Relaxed structures from a DFT study of the reaction O-H* + ZnEt2 → O-ZnEt* + C2H6 (first ligand exchange) on hydroxylated α-Al2O3(0001), with 15.3 bridging OH per nm²

They can include metastable forms and reference structures, such as a clean host or a free molecule. Learned potentials proposed many of the starting structures, and made any amorphous part.

A slab (Al49C4H31O84Zn), relaxed in r2SCAN+rVV10 with the first 35 atoms held:
169
Lattice="12.5758 0 0 -6.2879 10.891 0 0 0 27.5" pbc="T T F"
Al 0.001 0 6
Al 8.085 1.556 6
Al 3.594 3.112 6
Al -0.897 4.668 6
Al 7.187 6.224 6
Al 2.696 7.78 6
Al -1.796 9.335 6
O 11.002 0.59 6.137
O 1.299 1.069 6.137
O 3.871 1.453 6.137
O 6.511 2.146 6.137
O 9.383 2.625 6.137
O -0.621 3.009 6.137
O 2.019 3.702 6.137
O 4.892 4.181 6.137
O 7.464 4.565 6.137
O -2.472 5.258 6.137
O 0.401 5.737 6.137
O 2.972 6.121 6.137
O 5.612 6.814 6.137
O -4.091 7.293 6.137
O -1.519 7.677 6.137
O 1.121 8.369 6.137
O 3.994 8.848 6.137
O 6.565 9.233 6.137
O -3.37 9.925 6.137
O -0.498 10.404 6.137
O 2.074 10.789 6.137
Al 5.391 1.038 7.002
Al 0.899 2.594 7.002
Al 8.984 4.149 7.002
Al 4.492 5.705 7.002
Al 0.001 7.261 7.002
Al -4.491 8.817 7.002
Al 3.594 10.373 7.002
Al 2.695 0.52 7.282
Al 10.78 2.075 7.28
Al 6.288 3.631 7.281
Al 1.797 5.187 7.281
Al -2.696 6.741 7.279
Al 5.391 8.299 7.28
Al 0.9 9.855 7.28
O 4.278 0.065 8.285
O 6.788 0.557 8.281
O 9.598 0.933 8.277
O -0.213 1.624 8.28
O 2.299 2.117 8.28
O 5.107 2.488 8.282
O 7.867 3.175 8.28
O 10.38 3.67 8.275
O 0.616 4.049 8.282
O 3.377 4.732 8.282
O 5.888 5.224 8.275
O 8.697 5.599 8.276
O -1.115 6.29 8.281
O 1.398 6.785 8.278
O 4.205 7.154 8.277
O 6.971 7.847 8.275
O -3.09 8.337 8.278
O -0.284 8.712 8.283
O 2.477 9.4 8.279
O 4.995 9.897 8.276
O -4.771 10.27 8.278
Al -0.902 4.665 9.15
Al 7.184 6.222 9.146
Al 2.696 7.779 9.148
Al 0.006 0.003 9.154
Al 8.088 1.553 9.152
Al 3.595 3.111 9.153
Al -1.798 9.333 9.15
Al 5.388 1.034 9.615
Al 0.898 2.598 9.616
Al 8.975 4.147 9.612
Al 4.489 5.706 9.611
Al -0.004 7.264 9.607
Al -4.493 8.819 9.609
Al 3.601 10.377 9.608
O 5.803 6.704 10.447
O 3.816 8.742 10.449
O 8.366 0.122 10.459
O 11.19 0.484 10.464
O 1.119 0.968 10.468
O 3.87 1.673 10.469
O 6.693 2.027 10.472
O 9.195 2.52 10.468
O -0.624 3.24 10.458
O 2.207 3.596 10.475
O 4.7 4.076 10.475
O 7.454 4.783 10.46
O -2.292 5.143 10.461
O 0.208 5.651 10.475
O 2.961 6.337 10.465
O 8.293 7.184 10.454
O -1.521 7.892 10.477
O 1.305 8.252 10.478
O 6.571 9.464 10.459
O -3.18 9.812 10.464
O -0.675 10.288 10.48
Al 2.7 0.513 11.399
Al 10.782 2.079 11.392
Al 6.289 3.624 11.392
Al 1.785 5.195 11.391
Al -2.728 6.725 11.378
Al 5.413 8.309 11.387
Al 0.924 9.851 11.372
Al 12.558 0.028 11.73
Al 8.063 1.574 11.726
Al 3.57 3.127 11.726
Al -0.917 4.693 11.722
Al 7.146 6.242 11.717
Al 2.734 7.801 11.716
Al -1.814 9.341 11.716
O 4.267 7.329 12.499
O 6.943 0.417 12.612
O 9.603 1.104 12.571
O -0.421 1.553 12.62
O 2.448 2.003 12.61
H 0.326 2.174 12.647
O 5.109 2.651 12.571
O 7.651 3.091 12.629
O -2.039 3.562 12.609
O 0.629 4.256 12.551
O 3.191 4.676 12.648
O 6.014 5.112 12.594
H 3.977 5.255 12.6
O 8.677 5.752 12.555
O -1.391 6.192 12.641
O 6.776 7.769 12.614
O -2.964 8.225 12.586
H 7.536 8.374 12.641
O -0.267 8.814 12.615
O 2.284 9.319 12.605
O 5.135 9.791 12.59
H 3.037 9.934 12.648
O -4.764 10.442 12.57
O -2.204 10.857 12.632
H 4.824 0.595 12.657
H 8.4 3.711 12.658
O 1.668 6.681 12.704
H -0.794 6.945 12.703
H 0.866 7.199 12.849
H 7.36 0.148 13.434
H -1.654 3.298 13.449
H 4.419 7.313 13.445
H 9.781 1.349 13.479
H 2.785 1.752 13.472
H 5.288 2.883 13.482
H 0.77 4.527 13.473
H 6.356 4.865 13.456
H 8.873 5.959 13.467
H -2.687 7.983 13.471
H -0.159 9.213 13.482
H 5.431 9.495 13.454
H -4.612 10.676 13.486
Zn 2.472 5.659 14.645
H 0.939 2.706 14.797
H 5.007 6.395 14.865
H 3.644 8.631 14.881
H -0.114 5.031 15.025
C 4.074 6.538 15.429
C 0.863 4.792 15.466
C 0.968 3.282 15.726
C 3.881 8.027 15.763
H 1.909 3.032 16.227
H 4.76 8.476 16.243
H 0.161 2.901 16.363
H 0.844 5.308 16.435
H 4.253 5.999 16.369
H 3.041 8.165 16.451

A slab (Al49C4H31O84Zn), relaxed in r2SCAN+rVV10 with the first 35 atoms held:
169
Lattice="12.5758 0 0 -6.2879 10.891 0 0 0 27.5" pbc="T T F"
Al 0.001 0 6
Al 8.085 1.556 6
Al 3.594 3.112 6
Al -0.897 4.668 6
Al 7.187 6.224 6
Al 2.696 7.78 6
Al -1.796 9.335 6
O 11.002 0.59 6.137
O 1.299 1.069 6.137
O 3.871 1.453 6.137
O 6.511 2.146 6.137
O 9.383 2.625 6.137
O -0.621 3.009 6.137
O 2.019 3.702 6.137
O 4.892 4.181 6.137
O 7.464 4.565 6.137
O -2.472 5.258 6.137
O 0.401 5.737 6.137
O 2.972 6.121 6.137
O 5.612 6.814 6.137
O -4.091 7.293 6.137
O -1.519 7.677 6.137
O 1.121 8.369 6.137
O 3.994 8.848 6.137
O 6.565 9.233 6.137
O -3.37 9.925 6.137
O -0.498 10.404 6.137
O 2.074 10.789 6.137
Al 5.391 1.038 7.002
Al 0.899 2.594 7.002
Al 8.984 4.149 7.002
Al 4.492 5.705 7.002
Al 0.001 7.261 7.002
Al -4.491 8.817 7.002
Al 3.594 10.373 7.002
Al 2.695 0.52 7.282
Al 10.78 2.075 7.281
Al 6.289 3.631 7.281
Al 1.797 5.187 7.281
Al -2.695 6.741 7.279
Al 5.391 8.299 7.281
Al 0.9 9.855 7.281
O 4.279 0.064 8.284
O 6.788 0.556 8.281
O 9.598 0.933 8.278
O -0.213 1.624 8.279
O 2.299 2.117 8.279
O 5.107 2.487 8.281
O 7.867 3.174 8.28
O 10.379 3.67 8.274
O 0.616 4.049 8.282
O 3.378 4.733 8.281
O 5.889 5.224 8.275
O 8.697 5.599 8.276
O -1.115 6.29 8.28
O 1.398 6.785 8.279
O 4.205 7.154 8.278
O 6.971 7.847 8.275
O -3.091 8.338 8.277
O -0.284 8.712 8.283
O 2.477 9.4 8.28
O 4.995 9.897 8.277
O -4.772 10.27 8.278
Al -0.903 4.664 9.15
Al 7.184 6.222 9.147
Al -1.798 9.332 9.15
Al 0.005 0.004 9.154
Al 8.087 1.553 9.152
Al 3.596 3.11 9.152
Al 2.696 7.779 9.151
Al 5.389 1.033 9.615
Al 0.898 2.599 9.617
Al 8.975 4.146 9.611
Al 4.49 5.706 9.61
Al -0.004 7.264 9.606
Al -4.494 8.821 9.608
Al 3.6 10.376 9.61
O 5.802 6.704 10.449
O 8.366 0.12 10.461
O 11.19 0.484 10.466
O 1.118 0.97 10.469
O 3.87 1.673 10.469
O 6.695 2.026 10.471
O 9.195 2.519 10.468
O -0.627 3.239 10.455
O 2.211 3.597 10.472
O 4.703 4.075 10.472
O 7.455 4.783 10.459
O -2.292 5.144 10.46
O 0.208 5.649 10.473
O 2.964 6.337 10.467
O 8.292 7.185 10.452
O -1.523 7.894 10.474
O 1.305 8.249 10.481
O 3.814 8.742 10.452
O 6.57 9.464 10.459
O -3.181 9.814 10.464
O -0.674 10.288 10.48
Al 2.699 0.515 11.398
Al 10.782 2.081 11.393
Al 6.292 3.624 11.391
Al 1.784 5.195 11.388
Al -2.729 6.726 11.374
Al 5.411 8.309 11.387
Al 0.924 9.848 11.375
Al 12.557 0.029 11.73
Al 8.064 1.572 11.726
Al 3.574 3.127 11.722
Al -0.917 4.695 11.723
Al 7.145 6.242 11.718
Al 2.731 7.795 11.724
Al -1.817 9.343 11.715
O 0.631 4.251 12.535
O 4.269 7.325 12.508
O 6.944 0.415 12.614
O 9.604 1.106 12.572
O -0.421 1.553 12.623
O 2.45 2.01 12.613
H 0.328 2.172 12.649
O 5.113 2.649 12.567
O 7.652 3.09 12.628
O -2.039 3.566 12.61
O 3.207 4.681 12.639
O 6.015 5.111 12.593
H 3.988 5.268 12.577
O 8.677 5.754 12.554
O -1.39 6.201 12.63
O 6.777 7.771 12.612
O -2.967 8.227 12.583
H 7.54 8.373 12.637
O -0.271 8.815 12.613
O 2.281 9.313 12.612
O 5.137 9.789 12.594
O -4.764 10.446 12.57
O -2.205 10.859 12.631
H 4.826 0.595 12.654
H 8.401 3.71 12.659
O 1.665 6.664 12.705
H -0.796 6.956 12.688
H 3.036 9.925 12.658
H 0.862 7.176 12.859
H 7.363 0.146 13.435
H 9.779 1.353 13.479
H 2.794 1.754 13.471
H 5.301 2.868 13.48
H -1.662 3.307 13.455
H 0.834 4.39 13.474
H 6.35 4.868 13.459
H 8.874 5.961 13.467
H 4.408 7.383 13.456
H -2.69 7.983 13.468
H -0.166 9.213 13.481
H 5.452 9.491 13.45
H -4.61 10.681 13.485
Zn 2.523 5.53 14.628
H -0.782 5.249 14.876
H 0.976 3.359 14.989
H 4.933 6.462 15.012
H 3.727 7.731 15.211
C 3.936 6.671 15.427
C 1.135 4.342 15.455
C -0.22 4.99 15.779
H -0.086 5.922 16.336
H 1.637 4.104 16.402
H -0.863 4.346 16.391
C 3.992 6.488 16.95
H 4.224 5.454 17.219
H 3.03 6.72 17.415
H 4.745 7.122 17.434

A slab (Al49C4H31O84Zn), relaxed in r2SCAN+rVV10 with the first 35 atoms held:
169
Lattice="12.5758 0 0 -6.2879 10.891 0 0 0 27.5" pbc="T T F"
Al 0.001 0 6
Al 8.085 1.556 6
Al 3.594 3.112 6
Al -0.897 4.668 6
Al 7.187 6.224 6
Al 2.696 7.78 6
Al -1.796 9.335 6
O 11.002 0.59 6.137
O 1.299 1.069 6.137
O 3.871 1.453 6.137
O 6.511 2.146 6.137
O 9.383 2.625 6.137
O -0.621 3.009 6.137
O 2.019 3.702 6.137
O 4.892 4.181 6.137
O 7.464 4.565 6.137
O -2.472 5.258 6.137
O 0.401 5.737 6.137
O 2.972 6.121 6.137
O 5.612 6.814 6.137
O -4.091 7.293 6.137
O -1.519 7.677 6.137
O 1.121 8.369 6.137
O 3.994 8.848 6.137
O 6.565 9.233 6.137
O -3.37 9.925 6.137
O -0.498 10.404 6.137
O 2.074 10.789 6.137
Al 5.391 1.038 7.002
Al 0.899 2.594 7.002
Al 8.984 4.149 7.002
Al 4.492 5.705 7.002
Al 0.001 7.261 7.002
Al -4.491 8.817 7.002
Al 3.594 10.373 7.002
Al 2.695 0.52 7.282
Al 10.78 2.075 7.281
Al 6.289 3.631 7.281
Al 1.797 5.187 7.281
Al -2.695 6.741 7.279
Al 5.391 8.299 7.281
Al 0.9 9.855 7.281
O 4.278 0.064 8.284
O 6.788 0.557 8.281
O 9.598 0.933 8.277
O -0.213 1.624 8.28
O 2.299 2.117 8.279
O 5.107 2.487 8.281
O 7.867 3.175 8.28
O 10.38 3.67 8.275
O 0.616 4.049 8.282
O 3.377 4.733 8.281
O 5.889 5.224 8.274
O 8.697 5.599 8.276
O -1.115 6.29 8.28
O 1.398 6.785 8.279
O 4.205 7.154 8.277
O 6.971 7.847 8.275
O -3.091 8.338 8.277
O -0.284 8.712 8.283
O 2.477 9.4 8.28
O 4.994 9.897 8.277
O -4.772 10.27 8.278
Al 7.184 6.222 9.146
Al -1.798 9.332 9.15
Al 0.005 0.004 9.155
Al 8.088 1.553 9.152
Al 3.595 3.111 9.151
Al -0.903 4.665 9.15
Al 2.696 7.779 9.151
Al 5.389 1.033 9.615
Al 0.898 2.599 9.617
Al 8.976 4.147 9.611
Al 4.489 5.707 9.61
Al -0.003 7.264 9.606
Al -4.495 8.821 9.608
Al 3.6 10.376 9.61
O 5.803 6.704 10.447
O 8.366 0.121 10.46
O 11.19 0.485 10.466
O 1.118 0.969 10.469
O 3.87 1.672 10.469
O 6.694 2.026 10.47
O 9.195 2.52 10.468
O -0.625 3.24 10.457
O 2.21 3.596 10.473
O 4.703 4.075 10.471
O 7.455 4.784 10.459
O -2.291 5.144 10.46
O 0.209 5.65 10.474
O 2.962 6.336 10.465
O 8.293 7.185 10.452
O -1.522 7.894 10.473
O 1.304 8.25 10.481
O 3.814 8.741 10.452
O 6.57 9.465 10.46
O -3.182 9.814 10.464
O -0.675 10.288 10.479
Al 2.698 0.513 11.399
Al 10.783 2.082 11.394
Al 6.292 3.624 11.389
Al 1.786 5.195 11.391
Al -2.729 6.727 11.373
Al 5.411 8.309 11.389
Al 0.923 9.85 11.374
Al 12.556 0.029 11.732
Al 8.063 1.574 11.726
Al 3.575 3.121 11.72
Al -0.915 4.696 11.723
Al 7.147 6.242 11.716
Al 2.729 7.796 11.724
Al -1.817 9.343 11.715
O 0.633 4.256 12.541
O 4.267 7.329 12.5
O 6.943 0.417 12.613
O 9.604 1.108 12.571
O -0.421 1.554 12.625
O 2.449 2.008 12.614
O 5.114 2.648 12.567
O 7.652 3.092 12.628
O -2.037 3.568 12.611
O 3.212 4.677 12.638
O 6.014 5.113 12.591
H 3.998 5.256 12.567
O 8.678 5.754 12.553
O -1.388 6.204 12.626
O 6.776 7.769 12.613
O -2.967 8.227 12.584
H 7.538 8.372 12.641
O -0.271 8.815 12.613
O 2.281 9.318 12.607
O 5.133 9.792 12.591
H 3.037 9.929 12.649
O -4.764 10.445 12.57
O -2.205 10.859 12.631
H 4.825 0.595 12.654
H 0.329 2.172 12.651
H 8.401 3.712 12.658
O 1.677 6.665 12.714
H -0.792 6.96 12.678
H 0.871 7.166 12.883
H 7.361 0.147 13.435
H 4.416 7.288 13.446
H 9.78 1.35 13.48
H 2.795 1.75 13.471
H 5.3 2.869 13.479
H -1.661 3.308 13.456
H 0.831 4.413 13.478
H 6.348 4.868 13.457
H 8.873 5.964 13.466
H -2.685 7.98 13.467
H -0.167 9.213 13.481
H 5.422 9.494 13.456
H -4.613 10.676 13.487
Zn 2.588 5.502 14.641
H -0.738 5.432 14.873
H 5.044 6.471 14.886
H 3.501 8.586 14.868
H 0.883 3.45 15.034
C 4.092 6.539 15.434
C 1.118 4.428 15.479
C -0.183 5.185 15.783
C 3.775 8.009 15.757
H 4.611 8.528 16.244
H 0.02 6.134 16.289
H 1.6 4.169 16.432
H -0.861 4.619 16.434
H 4.304 6.021 16.378
H 2.921 8.082 16.435

A slab (Al49C4H31O84Zn), relaxed in r2SCAN+rVV10 with the first 35 atoms held:
169
Lattice="12.5758 0 0 -6.2879 10.891 0 0 0 27.5" pbc="T T F"
Al 0.001 0 6
Al 8.085 1.556 6
Al 3.594 3.112 6
Al -0.897 4.668 6
Al 7.187 6.224 6
Al 2.696 7.78 6
Al -1.796 9.335 6
O 11.002 0.59 6.137
O 1.299 1.069 6.137
O 3.871 1.453 6.137
O 6.511 2.146 6.137
O 9.383 2.625 6.137
O -0.621 3.009 6.137
O 2.019 3.702 6.137
O 4.892 4.181 6.137
O 7.464 4.565 6.137
O -2.472 5.258 6.137
O 0.401 5.737 6.137
O 2.972 6.121 6.137
O 5.612 6.814 6.137
O -4.091 7.293 6.137
O -1.519 7.677 6.137
O 1.121 8.369 6.137
O 3.994 8.848 6.137
O 6.565 9.233 6.137
O -3.37 9.925 6.137
O -0.498 10.404 6.137
O 2.074 10.788 6.137
Al 5.39 1.038 7.002
Al 0.899 2.594 7.002
Al 8.984 4.149 7.002
Al 4.492 5.705 7.002
Al 0.001 7.261 7.002
Al -4.49 8.817 7.002
Al 3.594 10.373 7.002
Al 2.695 0.518 7.281
Al 10.78 2.074 7.282
Al 6.29 3.631 7.28
Al 1.797 5.187 7.28
Al -2.694 6.743 7.281
Al 5.391 8.299 7.282
Al 0.899 9.854 7.28
O 4.275 0.066 8.28
O 6.789 0.558 8.277
O 9.599 0.932 8.279
O -0.215 1.621 8.282
O 2.297 2.118 8.28
O 5.107 2.49 8.278
O 7.869 3.177 8.28
O 10.383 3.67 8.277
O 0.616 4.044 8.28
O 3.376 4.732 8.28
O 5.889 5.227 8.279
O 8.699 5.6 8.278
O -1.115 6.29 8.277
O 1.4 6.782 8.277
O 4.207 7.155 8.28
O 6.97 7.845 8.281
O -3.093 8.339 8.278
O -0.284 8.712 8.278
O 2.48 9.401 8.279
O 4.993 9.894 8.279
O -4.775 10.269 8.28
Al 3.596 3.111 9.144
Al -0.899 4.668 9.148
Al 8.087 1.554 9.151
Al 7.189 6.222 9.153
Al 2.695 7.779 9.151
Al -1.796 9.334 9.152
Al -6.286 10.89 9.153
Al 5.391 1.036 9.611
Al 0.896 2.595 9.614
Al 8.98 4.148 9.612
Al 4.491 5.707 9.609
Al -0.004 7.265 9.609
Al -4.494 8.817 9.613
Al 3.592 10.372 9.614
O 8.362 0.118 10.464
O 11.187 0.477 10.47
O 1.114 0.968 10.47
O 3.863 1.674 10.454
O 6.699 2.033 10.46
O 9.199 2.519 10.465
O -0.621 3.232 10.466
O 2.204 3.595 10.485
O 4.701 4.077 10.467
O 7.46 4.788 10.463
O -2.29 5.144 10.465
O 0.207 5.63 10.452
O 2.973 6.335 10.469
O 5.796 6.701 10.47
O 8.298 7.186 10.466
O -1.522 7.9 10.463
O 1.308 8.259 10.459
O 3.809 8.74 10.468
O 6.565 9.457 10.466
O -3.188 9.813 10.468
O -0.684 10.298 10.465
Al 2.695 0.516 11.389
Al 10.781 2.072 11.392
Al 6.296 3.626 11.389
Al 1.777 5.193 11.376
Al -2.695 6.74 11.388
Al 5.394 8.296 11.392
Al 0.901 9.85 11.39
Al 12.554 0.021 11.727
Al 8.064 1.574 11.723
Al 3.588 3.113 11.705
Al -0.923 4.684 11.717
Al 7.165 6.241 11.727
Al 2.677 7.798 11.723
Al -1.819 9.354 11.724
O 5.126 2.649 12.535
O 6.935 0.443 12.603
H 4.829 0.598 12.64
O 9.604 1.097 12.569
O -0.424 1.541 12.631
O 2.464 2.013 12.63
O 7.664 3.097 12.624
O -2.044 3.556 12.61
O 0.623 4.229 12.582
O 6.029 5.111 12.603
H 3.967 5.278 12.615
O 8.707 5.764 12.566
O -1.319 6.209 12.62
O 1.536 6.666 12.562
H -0.571 6.831 12.631
O 4.214 7.316 12.575
O 6.765 7.763 12.629
O -2.945 8.223 12.607
O -0.278 8.878 12.568
O 2.271 9.315 12.629
O 5.142 9.776 12.611
O -4.766 10.445 12.573
O -2.218 10.88 12.623
H 0.325 2.159 12.669
H 8.417 3.711 12.652
O 3.21 4.656 12.658
H 7.52 8.374 12.655
H 3.02 9.934 12.659
H 7.302 0.175 13.449
H 2.888 1.708 13.438
H -1.658 3.281 13.445
H 6.379 4.821 13.449
H -2.565 7.944 13.443
H 5.528 9.497 13.444
H 9.77 1.349 13.477
H 5.281 2.818 13.466
H 0.711 4.581 13.475
H 8.877 6.001 13.477
H 1.757 6.429 13.468
H 4.366 7.582 13.481
H -0.108 9.122 13.477
H -4.604 10.706 13.479
Zn 2.887 4.369 14.774
H 0.552 5.765 14.946
H 4.217 2.146 15.086
H 2.338 7.581 15.057
H 5.265 3.534 15.266
C 4.26 3.157 15.515
C 1.486 5.591 15.497
C 2.074 6.953 15.915
H 1.164 5.064 16.404
H 2.985 6.831 16.508
H 1.376 7.538 16.522
C 4.147 3.048 17.041
H 3.178 2.64 17.339
H 4.917 2.405 17.48
H 4.234 4.027 17.52

A slab (Al49C2H25O84Zn), relaxed in r2SCAN+rVV10 with the first 35 atoms held:
161
Lattice="12.5758 0 0 -6.2879 10.891 0 0 0 27.5" pbc="T T F"
Al 0.001 0 6
Al 8.085 1.556 6
Al 3.594 3.112 6
Al -0.897 4.668 6
Al 7.187 6.224 6
Al 2.696 7.78 6
Al -1.796 9.335 6
O 11.002 0.59 6.137
O 1.299 1.069 6.137
O 3.871 1.453 6.137
O 6.511 2.146 6.137
O 9.383 2.625 6.137
O -0.621 3.009 6.137
O 2.019 3.702 6.137
O 4.892 4.181 6.137
O 7.464 4.565 6.137
O -2.472 5.258 6.137
O 0.401 5.737 6.137
O 2.972 6.121 6.137
O 5.612 6.814 6.137
O -4.091 7.293 6.137
O -1.519 7.677 6.137
O 1.121 8.369 6.137
O 3.994 8.848 6.137
O 6.565 9.233 6.137
O -3.37 9.925 6.137
O -0.498 10.404 6.137
O 2.074 10.789 6.137
Al 5.391 1.038 7.002
Al 0.899 2.594 7.002
Al 8.984 4.149 7.002
Al 4.492 5.705 7.002
Al 0.001 7.261 7.002
Al -4.491 8.817 7.002
Al 3.594 10.373 7.002
Al 2.695 0.517 7.281
Al 10.779 2.074 7.281
Al 6.29 3.63 7.28
Al 1.796 5.19 7.279
Al -2.694 6.743 7.28
Al 5.389 8.297 7.281
Al 0.9 9.854 7.282
O 4.271 0.069 8.284
O 6.786 0.56 8.279
O 9.599 0.933 8.279
O -0.216 1.62 8.283
O 2.295 2.115 8.284
O 5.104 2.489 8.281
O 7.87 3.175 8.282
O 10.385 3.667 8.281
O 0.613 4.041 8.28
O 3.378 4.731 8.276
O 5.893 5.224 8.277
O 8.703 5.598 8.279
O -1.117 6.291 8.275
O 1.4 6.784 8.276
O 4.212 7.157 8.275
O 6.973 7.842 8.281
O -3.094 8.34 8.277
O -0.288 8.716 8.275
O 2.481 9.402 8.278
O 4.993 9.893 8.277
O -4.776 10.269 8.281
Al 3.593 3.116 9.143
Al -0.899 4.672 9.149
Al 6.285 10.887 9.149
Al 8.087 1.551 9.153
Al 7.194 6.218 9.151
Al 2.699 7.783 9.164
Al -1.797 9.334 9.154
Al 5.384 1.04 9.613
Al 0.895 2.593 9.608
Al 8.987 4.144 9.615
Al 4.499 5.71 9.6
Al -0.002 7.272 9.609
Al -4.494 8.809 9.612
Al 3.586 10.365 9.615
O 0.203 5.622 10.439
O 2.986 6.348 10.436
O 1.304 8.27 10.449
O 8.357 0.124 10.462
O 11.183 0.469 10.471
O 1.102 0.963 10.476
O 3.853 1.685 10.472
O 6.691 2.036 10.468
O 9.201 2.517 10.473
O -0.61 3.214 10.485
O 2.196 3.608 10.478
O 4.707 4.077 10.464
O 7.468 4.783 10.464
O -2.28 5.132 10.47
O 5.806 6.692 10.463
O 8.309 7.182 10.468
O -1.522 7.904 10.46
O 3.802 8.74 10.471
O 6.557 9.443 10.462
O -3.192 9.812 10.468
O -0.694 10.305 10.469
Al 1.795 5.261 11.34
Al 2.682 0.514 11.375
Al 10.783 2.061 11.399
Al 6.296 3.627 11.389
Al -2.672 6.734 11.389
Al 5.374 8.27 11.388
Al 0.898 9.853 11.386
Al 8.063 1.573 11.726
Al 3.585 3.146 11.701
Al -0.894 4.667 11.726
Al 7.181 6.237 11.721
Al -1.823 9.366 11.731
Al 6.244 10.858 11.717
Al 2.636 7.778 11.77
O 4.036 0.014 12.62
O 6.928 0.451 12.603
O 9.603 1.097 12.57
O 2.372 2.071 12.609
O 5.099 2.651 12.57
O 7.661 3.095 12.629
O -2.006 3.539 12.622
O 0.669 4.29 12.649
O 3.203 4.664 12.631
O 6.046 5.107 12.605
H 3.95 5.292 12.634
O 8.724 5.76 12.569
O -1.282 6.202 12.608
O 1.537 6.645 12.565
H -0.501 6.789 12.609
O 4.216 7.297 12.557
O 6.768 7.751 12.627
O -2.93 8.217 12.62
H 7.522 8.364 12.642
O -0.281 8.897 12.558
O 2.261 9.326 12.633
O 5.125 9.739 12.608
H 3.022 9.93 12.65
O -4.77 10.444 12.556
H 4.794 0.622 12.654
O -0.452 1.459 12.671
H 0.394 1.912 12.745
H 1.081 3.415 12.696
H 8.407 3.717 12.654
H 7.297 0.16 13.439
H 6.419 4.83 13.445
H -2.516 7.928 13.437
H 5.496 9.462 13.448
H 9.771 1.335 13.481
H 2.712 1.815 13.473
H 5.265 2.905 13.478
H -1.628 3.29 13.469
H 8.885 6.017 13.476
H 4.377 7.511 13.476
H -0.062 9.05 13.476
H -4.56 10.581 13.479
Zn 1.716 5.605 14.086
H 1.353 2.867 15.358
H 3.082 3.204 15.367
C 2.139 3.423 15.88
C 1.852 4.929 15.888
H 0.925 5.127 16.434
H 2.639 5.452 16.44
H 2.217 3.002 16.888

A slab (Al49C2H25O84Zn), relaxed in r2SCAN+rVV10 with the first 35 atoms held:
161
Lattice="12.5758 0 0 -6.2879 10.891 0 0 0 27.5" pbc="T T F"
Al 0.001 0 6
Al 8.085 1.556 6
Al 3.594 3.112 6
Al -0.897 4.668 6
Al 7.187 6.224 6
Al 2.696 7.78 6
Al -1.796 9.335 6
O 11.002 0.59 6.137
O 1.299 1.069 6.137
O 3.871 1.453 6.137
O 6.511 2.146 6.137
O 9.383 2.625 6.137
O -0.621 3.009 6.137
O 2.019 3.702 6.137
O 4.892 4.181 6.137
O 7.464 4.565 6.137
O -2.472 5.258 6.137
O 0.401 5.737 6.137
O 2.972 6.121 6.137
O 5.612 6.814 6.137
O -4.091 7.293 6.137
O -1.519 7.677 6.137
O 1.121 8.369 6.137
O 3.994 8.848 6.137
O 6.565 9.233 6.137
O -3.37 9.925 6.137
O -0.498 10.404 6.137
O 2.074 10.789 6.137
Al 5.391 1.038 7.002
Al 0.899 2.594 7.002
Al 8.984 4.149 7.002
Al 4.492 5.705 7.002
Al 0.001 7.261 7.002
Al -4.491 8.817 7.002
Al 3.594 10.373 7.002
Al 2.695 0.517 7.28
Al 10.779 2.074 7.282
Al 6.29 3.63 7.28
Al 1.796 5.19 7.28
Al -2.693 6.743 7.28
Al 5.389 8.297 7.28
Al 0.9 9.854 7.281
O 4.271 0.069 8.284
O 6.786 0.56 8.279
O 9.599 0.933 8.279
O -0.216 1.62 8.283
O 2.295 2.115 8.284
O 5.104 2.489 8.281
O 7.87 3.175 8.281
O 10.386 3.667 8.281
O 0.613 4.041 8.28
O 3.377 4.731 8.276
O 5.893 5.224 8.277
O 8.703 5.597 8.279
O -1.118 6.291 8.276
O 1.399 6.784 8.276
O 4.212 7.157 8.274
O 6.973 7.842 8.281
O -3.094 8.34 8.277
O -0.288 8.716 8.274
O 2.481 9.403 8.278
O 4.993 9.893 8.277
O -4.776 10.269 8.281
Al 3.593 3.115 9.142
Al 6.285 10.886 9.149
Al 8.087 1.552 9.152
Al -0.899 4.672 9.15
Al 7.194 6.218 9.152
Al 2.699 7.784 9.164
Al -1.797 9.334 9.153
Al 5.385 1.04 9.613
Al 0.895 2.593 9.608
Al 8.987 4.144 9.615
Al 4.499 5.71 9.6
Al -0.002 7.271 9.609
Al -4.494 8.809 9.611
Al 3.586 10.365 9.615
O 0.203 5.621 10.439
O 2.985 6.349 10.435
O 1.304 8.271 10.448
O 8.357 0.124 10.462
O 11.183 0.469 10.471
O 1.102 0.963 10.476
O 3.854 1.684 10.472
O 6.69 2.037 10.469
O 9.201 2.517 10.473
O -0.609 3.214 10.487
O 2.195 3.606 10.48
O 4.707 4.077 10.463
O 7.468 4.783 10.465
O -2.28 5.132 10.471
O 5.805 6.692 10.464
O 8.309 7.182 10.468
O -1.522 7.904 10.459
O 3.801 8.74 10.471
O 6.557 9.443 10.462
O -3.192 9.812 10.468
O -0.694 10.305 10.468
Al 1.795 5.262 11.339
Al 2.682 0.513 11.371
Al 10.782 2.061 11.4
Al 6.296 3.627 11.391
Al -2.671 6.734 11.389
Al 5.374 8.269 11.387
Al 0.898 9.853 11.386
Al 8.062 1.574 11.725
Al 3.585 3.146 11.7
Al -0.892 4.667 11.729
Al 7.181 6.237 11.722
Al -1.823 9.366 11.731
Al 6.243 10.858 11.717
Al 2.634 7.779 11.769
O 4.037 0.014 12.619
O 6.926 0.452 12.6
O 9.602 1.096 12.57
O 2.378 2.069 12.617
O 5.097 2.656 12.574
O 7.662 3.096 12.629
O -2.006 3.539 12.623
O 3.205 4.669 12.624
O 6.046 5.108 12.606
H 3.956 5.293 12.625
O 8.725 5.76 12.569
O -1.281 6.202 12.608
O 1.534 6.646 12.563
H -0.497 6.785 12.611
O 4.214 7.297 12.557
O 6.768 7.752 12.626
O -2.93 8.217 12.62
H 7.522 8.363 12.642
O -0.281 8.897 12.557
O 2.261 9.327 12.632
O 5.125 9.739 12.607
H 3.021 9.932 12.649
O -4.769 10.444 12.555
H 4.797 0.621 12.653
O -0.453 1.458 12.672
H 1.077 3.417 12.705
H 8.409 3.717 12.653
O 0.671 4.294 12.656
H 0.392 1.911 12.752
H 7.288 0.164 13.441
H 6.421 4.829 13.445
H -2.515 7.926 13.436
H 5.495 9.463 13.448
H 9.768 1.336 13.481
H 2.749 1.782 13.457
H 5.243 2.924 13.482
H -1.632 3.288 13.471
H 8.886 6.015 13.477
H 4.376 7.513 13.475
H -0.058 9.041 13.475
H -4.56 10.58 13.478
Zn 1.762 5.605 14.083
H 3.121 3.197 15.345
H 4.182 4.557 15.66
C 2.06 5.025 15.9
C 3.258 4.072 15.988
H 1.159 4.522 16.266
H 2.215 5.877 16.568
H 3.427 3.701 17.005
